Relaxed point defects in Zr3Ni3Sb4 (I-43d)

Each is one defect in a periodic cell, named by the atoms that it adds and removes. Nearby atoms may have rearranged, and its site needn't be the most stable one. Unless it was free, the lattice is the bulk crystal's, which may come from another functional.

Zr in place of one Sb atom (Ni24Sb31Zr25, charge +1, atomic moments summing to 1.4 μB), relaxed in r2SCAN:
80
Lattice="-9.0931 -9.0931 0 -9.0931 0 -9.0931 0 -9.0931 -9.0931" pbc="T T T"
Zr -17.143 -17.26 -17.212
Sb -12.097 -10.61 -16.622
Ni -10.192 -9.006 -15.952
Zr -12.516 -13.635 -15.934
Sb -15.279 -15.255 -15.253
Ni -13.647 -11.379 -14.767
Zr -9.232 -6.771 -14.574
Sb -9.832 -12.897 -14.386
Sb -8.344 -9.799 -14.446
Ni -11.376 -14.774 -13.66
Zr -15.936 -12.517 -13.634
Zr -11.383 -10.243 -13.61
Ni -6.813 -7.974 -13.647
Sb -12.92 -12.929 -12.92
Sb -14.394 -9.829 -12.904
Sb -5.275 -9.842 -12.882
Zr -13.642 -15.946 -12.484
Ni -9.097 -11.338 -12.532
Sb -10.607 -16.628 -12.089
Sb -7.556 -6.089 -12.095
Sb -10.668 -7.57 -12.05
Ni -14.776 -13.655 -11.383
Zr -10.243 -13.614 -11.38
Zr -7.967 -9.086 -11.382
Ni -3.385 -9.096 -11.377
Zr -10.225 -4.52 -11.353
Ni -12.531 -9.119 -11.349
Sb -7.558 -12.045 -10.673
Sb -16.64 -12.112 -10.624
Sb -10.622 -10.627 -10.624
Ni -9.013 -15.968 -10.197
Zr -13.601 -11.396 -10.247
Zr -4.526 -11.342 -10.2
Ni -9.097 -6.823 -10.224
Sb -12.895 -14.396 -9.837
Sb -5.263 -8.351 -9.827
Sb -14.447 -8.342 -9.816
Sb -12.895 -5.274 -9.847
Zr -6.795 -14.562 -9.206
Ni -11.331 -12.535 -9.102
Ni -15.934 -10.228 -9.07
Ni -6.821 -10.219 -9.102
Zr -11.387 -7.951 -9.076
Zr -2.196 -7.961 -9.066
Zr -6.825 -5.694 -9.095
Ni -11.372 -3.392 -9.091
Sb -9.791 -14.456 -8.351
Sb -8.357 -8.353 -8.355
Sb -9.831 -5.273 -8.359
Ni -13.69 -6.801 -7.983
Zr -9.077 -11.382 -7.941
Ni -4.531 -6.824 -7.949
Zr -9.101 -2.246 -7.938
Sb -12.061 -10.666 -7.564
Sb -6.058 -3.022 -7.581
Sb -6.086 -12.087 -7.543
Ni -7.987 -13.642 -6.811
Zr -14.586 -9.186 -6.76
Ni -10.232 -9.086 -6.828
Zr -5.691 -9.08 -6.826
Zr -3.393 -4.578 -6.821
Ni -7.951 -4.536 -6.834
Sb -3.039 -7.582 -6.05
Sb -12.102 -7.535 -6.096
Sb -6.082 -6.073 -6.088
Zr -9.093 -6.819 -5.666
Ni -4.514 -2.303 -5.676
Sb -9.855 -12.879 -5.277
Sb -8.358 -9.832 -5.28
Ni -6.819 -7.945 -4.562
Zr -6.803 -3.404 -4.565
Zr -11.354 -10.213 -4.525
Ni -2.297 -5.681 -4.51
Sb -3.793 -3.798 -3.799
Ni -9.094 -11.37 -3.396
Zr -4.581 -6.817 -3.385
Sb -7.574 -6.059 -3.026
Zr -7.938 -9.099 -2.265
Ni -5.677 -4.503 -2.32
Sb -1.51 -1.514 -1.508

Sb in place of one Ni atom (Ni23Sb33Zr24, charge +4, atomic moments summing to 0.7 μB), relaxed in r2SCAN:
80
Lattice="-9.0931 -9.0931 0 -9.0931 0 -9.0931 0 -9.0931 -9.0931" pbc="T T T"
Sb -17.466 -17.452 -17.447
Sb -12.095 -10.624 -16.659
Zr -12.491 -13.596 -15.948
Ni -10.232 -9.096 -15.921
Sb -15.213 -15.18 -15.17
Ni -13.614 -11.378 -14.773
Zr -9.103 -6.825 -14.773
Sb -9.863 -12.878 -14.381
Sb -8.373 -9.845 -14.381
Ni -11.356 -14.795 -13.649
Zr -15.858 -12.604 -13.643
Zr -11.366 -10.215 -13.646
Ni -6.846 -7.958 -13.642
Sb -12.88 -12.929 -12.914
Sb -14.329 -9.838 -12.903
Sb -5.33 -9.839 -12.896
Ni -9.107 -11.378 -12.496
Zr -13.691 -15.924 -12.38
Sb -10.629 -16.676 -12.125
Sb -10.589 -7.552 -12.137
Sb -7.589 -6.09 -12.101
Ni -14.785 -13.653 -11.4
Zr -10.258 -13.629 -11.374
Ni -12.49 -9.058 -11.367
Zr -7.955 -9.125 -11.404
Ni -3.411 -9.14 -11.374
Zr -10.215 -4.537 -11.366
Sb -16.678 -12.108 -10.651
Sb -7.548 -12.095 -10.641
Sb -10.638 -10.618 -10.617
Zr -13.702 -11.388 -10.338
Ni -9.098 -15.918 -10.244
Zr -4.525 -11.382 -10.214
Ni -9.096 -6.833 -10.221
Sb -12.887 -14.37 -9.841
Sb -14.413 -8.353 -9.841
Sb -5.26 -8.349 -9.825
Sb -12.911 -5.279 -9.825
Zr -11.442 -7.877 -9.246
Zr -6.842 -14.772 -9.108
Ni -11.344 -12.509 -9.103
Ni -6.759 -10.262 -9.114
Ni -15.94 -10.241 -9.122
Zr -2.258 -7.964 -9.097
Zr -6.782 -5.579 -9.109
Ni -11.35 -3.421 -9.107
Sb -8.104 -8.3 -8.495
Sb -9.852 -14.418 -8.37
Sb -9.825 -5.309 -8.34
Zr -9.032 -11.531 -8.051
Ni -13.704 -6.811 -7.986
Ni -4.52 -6.803 -7.968
Zr -9.104 -2.28 -7.931
Sb -12.415 -10.741 -7.722
Sb -6.037 -12.111 -7.566
Sb -6.11 -3.018 -7.574
Ni -7.956 -13.632 -6.879
Zr -14.9 -9.098 -6.819
Sb -10.251 -9.092 -6.752
Zr -5.581 -9.079 -6.813
Ni -7.963 -4.562 -6.799
Zr -3.397 -4.573 -6.806
Sb -2.996 -7.557 -6.084
Sb -6.024 -6.056 -6.088
Sb -12.404 -7.405 -5.996
Ni -4.593 -2.279 -5.675
Zr -8.967 -6.661 -5.527
Sb -9.818 -12.88 -5.308
Sb -8.067 -9.862 -5.121
Ni -2.259 -5.671 -4.561
Ni -6.71 -7.905 -4.522
Zr -6.838 -3.418 -4.545
Zr -11.472 -10.373 -4.365
Sb -3.829 -3.83 -3.82
Ni -9.095 -11.356 -3.427
Zr -4.511 -6.807 -3.376
Sb -7.533 -6.081 -2.987
Ni -5.68 -4.537 -2.275
Zr -7.94 -9.066 -2.226
Sb -1.496 -1.539 -1.5
